Relaxed point defects in Ba2CeYTi2N6 (Cc)

Each is one defect in a periodic cell, named by the atoms that it adds and removes. Nearby atoms may have rearranged, and its site needn't be the most stable one. Unless it was free, the lattice is the bulk crystal's, which may come from another functional.

One N vacancy (Ba12Ce6N35Ti12Y6, net moment 7 μB), relaxed in r2SCAN:
71
Lattice="-8.8775 -5.5635 0.0429 -17.7549 0 0.0858 -17.629 -11.127 -12.1468" pbc="T T T"
N -24.793 -11.958 -11.705
N -19.059 -11.991 -11.699
N -30.896 -11.946 -11.605
Ce -34.314 -12.349 -11.247
Ce -22.358 -12.327 -11.202
Ce -28.407 -12.336 -11.126
N -40.086 -14.72 -10.685
N -34.16 -14.741 -10.75
N -28.29 -14.748 -10.693
Ba -25.329 -14.322 -10.352
Ba -37.08 -14.352 -10.256
Ba -31.181 -14.346 -10.253
Ti -25.223 -10.992 -10.174
Ti -19.3 -11.014 -10.129
Ti -31.255 -10.94 -10.098
N -26.729 -11.726 -9.151
N -35.445 -11.359 -9.058
N -23.709 -11.271 -9.019
N -20.67 -11.753 -8.944
N -29.742 -11.317 -8.938
Ti -28.105 -10.97 -7.996
Ti -33.915 -10.928 -7.972
Ti -22.153 -10.95 -7.957
Ba -25.041 -8.786 -7.821
Ba -19.095 -8.772 -7.829
Ba -30.886 -8.742 -7.765
N -16.136 -9.084 -7.51
N -27.96 -9.099 -7.446
N -22.058 -9.076 -7.418
Y -27.802 -6.719 -6.946
Y -15.991 -6.711 -6.926
Y -21.85 -6.72 -6.823
N -19.516 -6.393 -6.475
N -25.44 -6.345 -6.501
N -13.708 -6.346 -6.464
N -25.403 -10.304 -5.562
N -19.484 -10.323 -5.638
N -31.237 -10.273 -5.492
Ce -15.967 -9.89 -5.17
Ce -27.862 -9.907 -5.097
Ce -21.931 -9.887 -5.084
N -28.033 -7.539 -4.625
N -22.105 -7.507 -4.552
N -16.205 -7.523 -4.633
Ba -25.003 -7.88 -4.258
Ba -13.166 -7.868 -4.267
Ba -19.073 -7.906 -4.224
Ti -10.217 -5.715 -4.125
Ti -22.054 -5.667 -3.964
Ti -16.153 -5.694 -4.034
N -8.495 -5.247 -3.416
N -20.376 -5.186 -3.173
N -14.488 -5.175 -3.202
N -17.418 -5.187 -2.651
N -11.494 -5.173 -2.747
N -23.348 -5.093 -2.626
Ti -25.052 -5.698 -1.914
Ti -13.168 -5.71 -1.917
Ti -19.108 -5.726 -1.846
Ba -19.106 -2.388 -1.751
Ba -7.259 -2.378 -1.782
Ba -13.206 -2.342 -1.744
N -16.193 -1.997 -1.416
N -4.343 -2.002 -1.404
N -10.311 -2.016 -1.346
Y -15.968 -4.392 -0.855
Y -21.941 -4.362 -0.776
Y -10.203 -4.371 -0.803
N -7.912 -4.735 -0.511
N -13.63 -4.707 -0.407
N -19.651 -4.745 -0.346
